Relaxed crystal structures

La3AgGeS7 (P63), relaxed in r2SCANh:
{"group": "P6_3", "cell": {"a": 10.494, "c": 5.869}, "sites": [["Ag", "2a", 0, 0, 0], ["La", "6c", 0.1236, 0.3592, 0.0437], ["Ge", "2b", "1/3", "2/3", 0.6294], ["S", "2b", "1/3", "2/3", 0.2582], ["S", "6c", 0.0906, 0.2646, 0.529], ["S", "6c", 0.112, 0.5895, 0.7794]]}

KLa12Ag3Ge4S28 (P3), relaxed in r2SCANh:
{"group": "P3", "cell": {"a": 10.466, "c": 11.845}, "sites": [["K", "1a", 0, 0, 0], ["Ag", "1a", 0, 0, 0.2459], ["Ag", "1a", 0, 0, 0.4774], ["Ag", "1a", 0, 0, 0.716], ["La", "3d", 0.1253, 0.7644, 0.8799], ["La", "3d", 0.1253, 0.7672, 0.3841], ["La", "3d", 0.3592, 0.1247, 0.6357], ["La", "3d", 0.3628, 0.1263, 0.1323], ["Ge", "1b", "1/3", "2/3", 0.0916], ["Ge", "1b", "1/3", "2/3", 0.5898], ["Ge", "1c", "2/3", "1/3", 0.3421], ["Ge", "1c", "2/3", "1/3", 0.8401], ["S", "1b", "1/3", "2/3", 0.2759], ["S", "1b", "1/3", "2/3", 0.7746], ["S", "1c", "2/3", "1/3", 0.0251], ["S", "1c", "2/3", "1/3", 0.5259], ["S", "3d", 0.0924, 0.8294, 0.6453], ["S", "3d", 0.092, 0.8312, 0.1479], ["S", "3d", 0.1111, 0.5228, 0.516], ["S", "3d", 0.1121, 0.5224, 0.0153], ["S", "3d", 0.2621, 0.0924, 0.397], ["S", "3d", 0.2721, 0.0932, 0.888], ["S", "3d", 0.5218, 0.41, 0.7645], ["S", "3d", 0.5224, 0.4106, 0.2661]]}

La12Ag3InGe4S28 (P3), relaxed in r2SCANh:
{"group": "P3", "cell": {"a": 10.567, "c": 11.676}, "sites": [["Ag", "1a", 0, 0, 0], ["Ag", "1a", 0, 0, 0.2466], ["Ag", "1a", 0, 0, 0.4989], ["La", "3d", 0.1222, 0.7602, 0.7165], ["La", "3d", 0.1219, 0.7643, 0.2169], ["La", "3d", 0.3607, 0.1223, 0.4686], ["La", "3d", 0.3631, 0.1241, 0.9653], ["In", "1a", 0, 0, 0.7582], ["Ge", "1b", "1/3", "2/3", 0.4228], ["Ge", "1b", "1/3", "2/3", 0.9245], ["Ge", "1c", "2/3", "1/3", 0.174], ["Ge", "1c", "2/3", "1/3", 0.6733], ["S", "1b", "1/3", "2/3", 0.1106], ["S", "1b", "1/3", "2/3", 0.6096], ["S", "1c", "2/3", "1/3", 0.3599], ["S", "1c", "2/3", "1/3", 0.8603], ["S", "3d", 0.0887, 0.8251, 0.9721], ["S", "3d", 0.09, 0.8273, 0.4771], ["S", "3d", 0.1134, 0.5227, 0.3484], ["S", "3d", 0.1142, 0.5223, 0.8485], ["S", "3d", 0.2626, 0.089, 0.2244], ["S", "3d", 0.2923, 0.0975, 0.723], ["S", "3d", 0.5202, 0.4062, 0.596], ["S", "3d", 0.5216, 0.4085, 0.0993]]}

La12Ag3InGe4S28 (P3), no spin, relaxed in r2SCANh:
{"group": "P3", "cell": {"a": 10.472, "c": 11.87}, "sites": [["In", "1a", 0, 0, -0.0284], ["Ag", "1a", 0, 0, 0.1992], ["Ag", "1a", 0, 0, 0.4339], ["Ag", "1a", 0, 0, 0.6777], ["La", "3d", 0.1258, 0.761, 0.88], ["La", "3d", 0.1255, 0.7651, 0.3844], ["La", "3d", 0.3598, 0.1254, 0.6334], ["La", "3d", 0.3563, 0.1242, 0.135], ["Ge", "1b", "1/3", "2/3", 0.0923], ["Ge", "1b", "1/3", "2/3", 0.5898], ["Ge", "1c", "2/3", "1/3", 0.3407], ["Ge", "1c", "2/3", "1/3", 0.8422], ["S", "1b", "1/3", "2/3", 0.2763], ["S", "1b", "1/3", "2/3", 0.7746], ["S", "1c", "2/3", "1/3", 0.0261], ["S", "1c", "2/3", "1/3", 0.525], ["S", "3d", 0.093, 0.8277, 0.6451], ["S", "3d", 0.0975, 0.8214, 0.1518], ["S", "3d", 0.1111, 0.5226, 0.517], ["S", "3d", 0.1125, 0.521, 0.0147], ["S", "3d", 0.2653, 0.0932, 0.3954], ["S", "3d", 0.2673, 0.0917, 0.8857], ["S", "3d", 0.5226, 0.4104, 0.7657], ["S", "3d", 0.5242, 0.4126, 0.2654]]}

La12Ag3MgGe4S28 (P3), relaxed in r2SCANh:
{"group": "P3", "cell": {"a": 10.376, "c": 11.957}, "sites": [["Ag", "1a", 0, 0, 0], ["Ag", "1a", 0, 0, 0.2316], ["Ag", "1a", 0, 0, 0.4695], ["La", "3d", 0.1272, 0.7668, 0.1287], ["La", "3d", 0.1308, 0.7684, 0.6301], ["La", "3d", 0.3621, 0.1323, 0.3825], ["La", "3d", 0.3663, 0.1323, 0.8851], ["Mg", "1a", 0, 0, 0.7565], ["Ge", "1b", "1/3", "2/3", 0.3379], ["Ge", "1b", "1/3", "2/3", 0.8387], ["Ge", "1c", "2/3", "1/3", 0.0962], ["Ge", "1c", "2/3", "1/3", 0.5926], ["S", "1b", "1/3", "2/3", 0.0215], ["S", "1b", "1/3", "2/3", 0.5212], ["S", "1c", "2/3", "1/3", 0.2909], ["S", "1c", "2/3", "1/3", 0.7756], ["S", "3d", 0.0912, 0.8427, 0.8889], ["S", "3d", 0.0965, 0.8318, 0.3958], ["S", "3d", 0.1095, 0.5231, 0.2638], ["S", "3d", 0.1099, 0.5229, 0.7642], ["S", "3d", 0.2435, 0.0894, 0.6509], ["S", "3d", 0.263, 0.095, 0.1467], ["S", "3d", 0.5163, 0.4161, 0.0118], ["S", "3d", 0.5235, 0.416, 0.522]]}

La12Ag3MgGaGe3S28 (P3), no spin, relaxed in r2SCANh:
{"group": "P3", "cell": {"a": 10.387, "c": 11.886}, "sites": [["Ag", "1a", 0, 0, 0], ["Ag", "1a", 0, 0, 0.2334], ["Ag", "1a", 0, 0, 0.4722], ["La", "3d", 0.1325, 0.7665, 0.6297], ["La", "3d", 0.1308, 0.7672, 0.137], ["La", "3d", 0.3599, 0.1251, 0.3786], ["La", "3d", 0.362, 0.1286, 0.8843], ["Mg", "1a", 0, 0, 0.7551], ["Ga", "1b", "1/3", "2/3", 0.3415], ["Ge", "1b", "1/3", "2/3", 0.8417], ["Ge", "1c", "2/3", "1/3", 0.091], ["Ge", "1c", "2/3", "1/3", 0.5911], ["S", "1b", "1/3", "2/3", 0.0253], ["S", "1b", "1/3", "2/3", 0.529], ["S", "1c", "2/3", "1/3", 0.2746], ["S", "1c", "2/3", "1/3", 0.775], ["S", "3d", 0.0889, 0.8387, 0.8898], ["S", "3d", 0.0936, 0.8305, 0.3947], ["S", "3d", 0.1038, 0.5195, 0.2644], ["S", "3d", 0.1084, 0.5225, 0.7691], ["S", "3d", 0.2615, 0.0957, 0.1445], ["S", "3d", 0.2433, 0.0881, 0.6507], ["S", "3d", 0.5226, 0.4125, 0.5171], ["S", "3d", 0.5218, 0.4119, 0.0158]]}

CaLa12Ag3Ge4S28 (P3), relaxed in r2SCANh:
{"group": "P3", "cell": {"a": 10.417, "c": 11.95}, "sites": [["Ag", "1a", 0, 0, 0], ["Ag", "1a", 0, 0, 0.2321], ["Ag", "1a", 0, 0, 0.4699], ["Ca", "1a", 0, 0, 0.7477], ["La", "3d", 0.1272, 0.7612, 0.6101], ["La", "3d", 0.1277, 0.7696, 0.1194], ["La", "3d", 0.3616, 0.1297, 0.3701], ["La", "3d", 0.3695, 0.1334, 0.8715], ["Ge", "1b", "1/3", "2/3", 0.3224], ["Ge", "1b", "1/3", "2/3", 0.8251], ["Ge", "1c", "2/3", "1/3", 0.0805], ["Ge", "1c", "2/3", "1/3", 0.5793], ["S", "1b", "1/3", "2/3", 0.0081], ["S", "1b", "1/3", "2/3", 0.5059], ["S", "1c", "2/3", "1/3", 0.2628], ["S", "1c", "2/3", "1/3", 0.7755], ["S", "3d", 0.0895, 0.8373, 0.8802], ["S", "3d", 0.0959, 0.8346, 0.3782], ["S", "3d", 0.1109, 0.5211, 0.7502], ["S", "3d", 0.1106, 0.5234, 0.2489], ["S", "3d", 0.2543, 0.0903, 0.63], ["S", "3d", 0.2617, 0.0936, 0.1319], ["S", "3d", 0.5184, 0.4164, 0.497], ["S", "3d", 0.5214, 0.4129, 0.0079]]}

LiLa12Ag3Ge4S28 (P3), relaxed in r2SCANh:
{"group": "P3", "cell": {"a": 10.455, "c": 11.759}, "sites": [["Li", "1a", 0, 0, 0], ["Ag", "1a", 0, 0, 0.231], ["Ag", "1a", 0, 0, 0.476], ["Ag", "1a", 0, 0, 0.7262], ["La", "3d", 0.1245, 0.7656, 0.4318], ["La", "3d", 0.1252, 0.7665, 0.9308], ["La", "3d", 0.3582, 0.1243, 0.6831], ["La", "3d", 0.3588, 0.1249, 0.1804], ["Ge", "1b", "1/3", "2/3", 0.1388], ["Ge", "1b", "1/3", "2/3", 0.6389], ["Ge", "1c", "2/3", "1/3", 0.3895], ["Ge", "1c", "2/3", "1/3", 0.8899], ["S", "1b", "1/3", "2/3", 0.3241], ["S", "1b", "1/3", "2/3", 0.8242], ["S", "1c", "2/3", "1/3", 0.075], ["S", "1c", "2/3", "1/3", 0.575], ["S", "3d", 0.0923, 0.8273, 0.6907], ["S", "3d", 0.0918, 0.8287, 0.1906], ["S", "3d", 0.1108, 0.5225, 0.0639], ["S", "3d", 0.111, 0.5226, 0.5643], ["S", "3d", 0.2488, 0.0871, 0.9422], ["S", "3d", 0.265, 0.0924, 0.442], ["S", "3d", 0.5223, 0.4111, 0.8157], ["S", "3d", 0.5228, 0.4116, 0.314]]}

NaLa12Ag3Ge4S28 (P3), relaxed in r2SCANh:
{"group": "P3", "cell": {"a": 10.437, "c": 11.796}, "sites": [["Na", "1a", 0, 0, 0], ["Ag", "1a", 0, 0, 0.2374], ["Ag", "1a", 0, 0, 0.4742], ["Ag", "1a", 0, 0, 0.7195], ["La", "3d", 0.1253, 0.7671, 0.3828], ["La", "3d", 0.1255, 0.7669, 0.8811], ["La", "3d", 0.3582, 0.1249, 0.6346], ["La", "3d", 0.3606, 0.1261, 0.1313], ["Ge", "1b", "1/3", "2/3", 0.0905], ["Ge", "1b", "1/3", "2/3", 0.59], ["Ge", "1c", "2/3", "1/3", 0.3414], ["Ge", "1c", "2/3", "1/3", 0.8403], ["S", "1b", "1/3", "2/3", 0.2755], ["S", "1b", "1/3", "2/3", 0.7751], ["S", "1c", "2/3", "1/3", 0.0254], ["S", "1c", "2/3", "1/3", 0.5261], ["S", "3d", 0.0904, 0.8333, 0.143], ["S", "3d", 0.0926, 0.8294, 0.6437], ["S", "3d", 0.1108, 0.5225, 0.0155], ["S", "3d", 0.1106, 0.5227, 0.5153], ["S", "3d", 0.2579, 0.0902, 0.8919], ["S", "3d", 0.2626, 0.0926, 0.3954], ["S", "3d", 0.5223, 0.4114, 0.2656], ["S", "3d", 0.5222, 0.4115, 0.766]]}

La12Ag3CuGe4S28 (P3), relaxed in r2SCANh:
{"group": "P3", "cell": {"a": 10.464, "c": 11.747}, "sites": [["Ag", "1a", 0, 0, 0], ["Ag", "1a", 0, 0, 0.2541], ["Ag", "1a", 0, 0, 0.5098], ["La", "3d", 0.1236, 0.3583, 0.0243], ["La", "3d", 0.1236, 0.3579, 0.5234], ["La", "3d", 0.3575, 0.2335, 0.7739], ["La", "3d", 0.3596, 0.2353, 0.274], ["Cu", "1a", 0, 0, 0.7584], ["Ge", "1b", "1/3", "2/3", 0.3167], ["Ge", "1b", "1/3", "2/3", 0.8162], ["Ge", "1c", "2/3", "1/3", 0.0664], ["Ge", "1c", "2/3", "1/3", 0.5675], ["S", "1b", "1/3", "2/3", 0.131], ["S", "1b", "1/3", "2/3", 0.631], ["S", "1c", "2/3", "1/3", 0.3819], ["S", "1c", "2/3", "1/3", 0.8812], ["S", "3d", 0.085, 0.2456, 0.7659], ["S", "3d", 0.0913, 0.2654, 0.2667], ["S", "3d", 0.1114, 0.5887, 0.3919], ["S", "3d", 0.1113, 0.5888, 0.8903], ["S", "3d", 0.2652, 0.1742, 0.0177], ["S", "3d", 0.2654, 0.1741, 0.5159], ["S", "3d", 0.5223, 0.1114, 0.1416], ["S", "3d", 0.522, 0.1108, 0.642]]}

TlLa12Ag3Ge4S28 (P3), relaxed in r2SCANh:
{"group": "P3", "cell": {"a": 10.541, "c": 11.739}, "sites": [["Tl", "1a", 0, 0, 0], ["Ag", "1a", 0, 0, 0.2433], ["Ag", "1a", 0, 0, 0.4809], ["Ag", "1a", 0, 0, 0.7259], ["La", "3d", 0.1229, 0.7621, 0.6872], ["La", "3d", 0.1246, 0.7616, 0.1832], ["La", "3d", 0.3578, 0.1229, 0.4354], ["La", "3d", 0.3615, 0.1231, 0.9345], ["Ge", "1b", "1/3", "2/3", 0.3925], ["Ge", "1b", "1/3", "2/3", 0.8912], ["Ge", "1c", "2/3", "1/3", 0.1434], ["Ge", "1c", "2/3", "1/3", 0.6415], ["S", "1b", "1/3", "2/3", 0.0776], ["S", "1b", "1/3", "2/3", 0.5775], ["S", "1c", "2/3", "1/3", 0.3288], ["S", "1c", "2/3", "1/3", 0.8277], ["S", "3d", 0.0903, 0.8274, 0.4452], ["S", "3d", 0.0982, 0.8058, 0.9402], ["S", "3d", 0.1134, 0.5202, 0.8142], ["S", "3d", 0.1128, 0.5219, 0.3173], ["S", "3d", 0.2631, 0.0909, 0.6974], ["S", "3d", 0.2642, 0.0904, 0.194], ["S", "3d", 0.5227, 0.4089, 0.067], ["S", "3d", 0.523, 0.4102, 0.5671]]}
